Relaxed structures from a DFT study of the aqueous cleavage of the Si-N bond of Si(NH2)3-NHBH2 (a cluster model of SiBN) by HF with H3O⁺; 3 further explicit waters, its parts already together

They can include metastable forms and fragments. Learned potentials proposed many of the starting structures.

The reactants' complex (1 B, 1 F, 19 H, 4 N, 4 O and 1 Si atoms, charge +1, singlet), relaxed in B3LYP-D4 in a continuum of water:
30
pbc="F F F"
B 3.834 0.445 0.773
N 2.535 -0.102 0.895
Si 1.052 0.698 0.624
N 0.516 0.608 -1.086
N -0.188 -0.35 1.426
N 1.037 2.303 1.067
F -0.153 -1.771 -1.851
O -2.742 0.196 0.419
O -2.721 -1.729 -1.448
O 0.223 -2.923 0.445
O -1.77 2.241 -1.106
H 3.96 1.606 0.476
H 4.791 -0.262 0.966
H 2.483 -1.096 1.129
H -0.329 1.219 -1.243
H 0.251 -0.389 -1.423
H -0.143 -0.282 2.451
H -0.048 -1.37 1.176
H 0.365 2.972 0.694
H 1.533 2.656 1.883
H -1.177 -0.114 1.146
H 1.246 0.951 -1.724
H -3.536 0.161 0.972
H -2.835 -0.53 -0.26
H -2.261 2.329 -1.937
H -1.747 -1.761 -1.667
H 0.135 -2.602 -0.495
H 1.14 -3.222 0.534
H -3.164 -1.487 -2.275
H -2.29 1.603 -0.561

The products' complex (1 B, 1 F, 19 H, 4 N, 4 O and 1 Si atoms, charge +1, singlet), relaxed in B3LYP-D4 in a continuum of water:
30
pbc="F F F"
B 0.261 -3.783 0.837
N 0.393 -2.403 0.84
Si -0.954 0.533 -1.255
N -0.07 2.261 -1.182
N -1.76 0.851 0.234
N -1.898 -1.158 -1.452
F -1.618 0.995 -2.684
O 1.686 2.162 1.212
O 0.067 0.313 2.4
O 2.861 0.751 -0.796
O 0.455 -0.302 -1.375
H 0.003 -4.365 1.867
H 0.403 -4.394 -0.199
H 0.281 -1.821 1.668
H 0.521 2.378 -0.34
H -0.736 3.041 -1.191
H -0.619 0.428 1.697
H -1.874 1.812 0.552
H -1.589 -1.656 -2.293
H -1.729 -1.795 -0.665
H -2.581 0.309 0.498
H 0.544 2.405 -1.991
H -2.915 -1.049 -1.535
H 2.087 2.81 1.809
H 0.603 -1.85 0.009
H 1.342 0.114 -1.204
H 2.6 1.262 0.009
H 3.45 0.051 -0.477
H -0.374 0.558 3.228
H 1.162 1.542 1.779

An intermediate (1 B, 1 F, 19 H, 4 N, 4 O and 1 Si atoms, charge +1, singlet), relaxed in B3LYP-D4 in a continuum of water:
30
pbc="F F F"
B 1.007 2.64 2.151
N 0.278 1.465 2.284
Si -0.424 0.309 1.076
N -1.271 -0.955 -0.155
N 1.201 -0.766 1.08
N -2.139 1.273 1.133
F -1.017 -0.698 2.317
O 1.104 -1.919 -3.413
O 0.269 0.629 -2.964
O 0.792 -2.897 -0.903
O 0.073 1.167 -0.332
H 1.38 3.253 3.129
H 1.291 3.082 1.055
H 0.097 1.183 3.247
H -1.595 -0.501 -1.014
H -0.643 -1.721 -0.458
H 1.19 -1.592 0.46
H 1.408 -1.108 2.022
H -1.993 2.258 0.893
H -2.536 1.257 2.078
H 2.001 -0.197 0.792
H -2.085 -1.408 0.271
H -2.875 0.932 0.506
H 2.022 -1.859 -3.717
H 0.171 0.819 -1.994
H 0.812 -0.979 -3.278
H 0.546 -3.833 -0.929
H 0.944 -2.624 -1.845
H -0.598 0.822 -3.351
H 0.589 1.966 -0.14

An intermediate (1 B, 1 F, 19 H, 4 N, 4 O and 1 Si atoms, charge +1, singlet), relaxed in B3LYP-D4 in a continuum of water:
30
pbc="F F F"
B 0.128 -0.595 2.478
N -0.29 0.116 1.341
Si 0.568 1.123 0.201
N 0.502 0.412 -1.504
N 2.244 0.217 0.471
N 1.28 2.637 0.452
F -0.109 -2.122 -1.445
O -3.014 0.69 -1.084
O -2.491 -1.851 -0.514
O 1.903 -2.611 0.115
O -1.051 2.006 -0.258
H 1.288 -0.63 2.804
H -0.7 -1.167 3.147
H -1.301 0.106 1.201
H -0.182 0.874 -2.113
H 0.248 -0.634 -1.498
H 2.619 0.38 1.412
H 2.97 0.536 -0.179
H 0.786 3.519 0.347
H 2.233 2.764 0.78
H 2.172 -0.82 0.366
H 1.401 0.485 -1.995
H -3.113 0.774 -2.045
H -2.852 -0.285 -0.908
H -1.388 2.638 0.401
H -1.573 -2.019 -0.881
H 1.096 -2.51 -0.463
H 1.578 -3.005 0.939
H -3.07 -2.49 -0.955
H -1.881 1.462 -0.613

An intermediate (1 B, 1 F, 19 H, 4 N, 4 O and 1 Si atoms, charge +1, singlet), relaxed in B3LYP-D4 in a continuum of water:
30
pbc="F F F"
B 0.922 3.731 -0.23
N -0.033 2.709 -0.158
Si 0.189 0.973 -0.018
N -1.206 0.892 1.369
N 1.565 0.958 -1.431
N 1.315 0.223 1.065
F 0.81 -1.892 -2.073
O -1.078 -3.431 1.17
O -2.791 -1.675 -0.031
O 1.209 -2.471 0.187
O -0.815 0.033 -0.966
H 0.567 4.887 -0.221
H 2.099 3.461 -0.291
H -0.998 3.031 -0.068
H -0.998 1.488 2.176
H -2.123 1.189 1.017
H 1.827 0.004 -1.708
H 1.221 1.419 -2.279
H 2.314 0.373 0.926
H 1.121 0.218 2.066
H -3.287 -2.03 -0.784
H -1.281 -4.34 0.901
H -1.759 -2.865 0.724
H 2.429 1.446 -1.172
H 0.998 -2.21 -1.052
H -1.34 -0.06 1.728
H 0.375 -2.879 0.564
H 1.278 -1.571 0.612
H -2.148 -1.039 -0.421
H -0.382 -0.572 -1.602

An intermediate (1 B, 1 F, 19 H, 4 N, 4 O and 1 Si atoms, charge +1, singlet), relaxed in B3LYP-D4 in a continuum of water:
30
pbc="F F F"
B 1.042 2.22 2.488
N 1.271 1.384 1.376
Si 0.232 0.671 0.178
N -0.402 -1.026 0.541
N 1.776 -0.209 -0.672
N -1.395 1.39 0.913
F -1.692 -1.722 -1.64
O 2.003 -2.535 1.124
O -3.386 0.076 -0.763
O 0.074 -0.568 -3.115
O -0.178 1.372 -1.252
H 1.992 2.575 3.145
H -0.064 2.583 2.792
H 2.26 1.17 1.25
H -0.908 -1.409 -0.323
H 0.357 -1.693 0.784
H 2.494 0.474 -0.939
H 2.231 -0.922 -0.084
H -1.576 1.184 1.9
H -1.432 2.41 0.82
H 1.505 -0.676 -1.548
H -1.079 -1.07 1.31
H -2.194 1.014 0.36
H 2.109 -3.436 0.782
H -2.804 -0.614 -1.183
H -3.674 0.645 -1.492
H -0.006 0.856 -2.079
H -0.669 -1.074 -2.675
H -0.16 -0.486 -4.051
H 2.274 -2.586 2.055
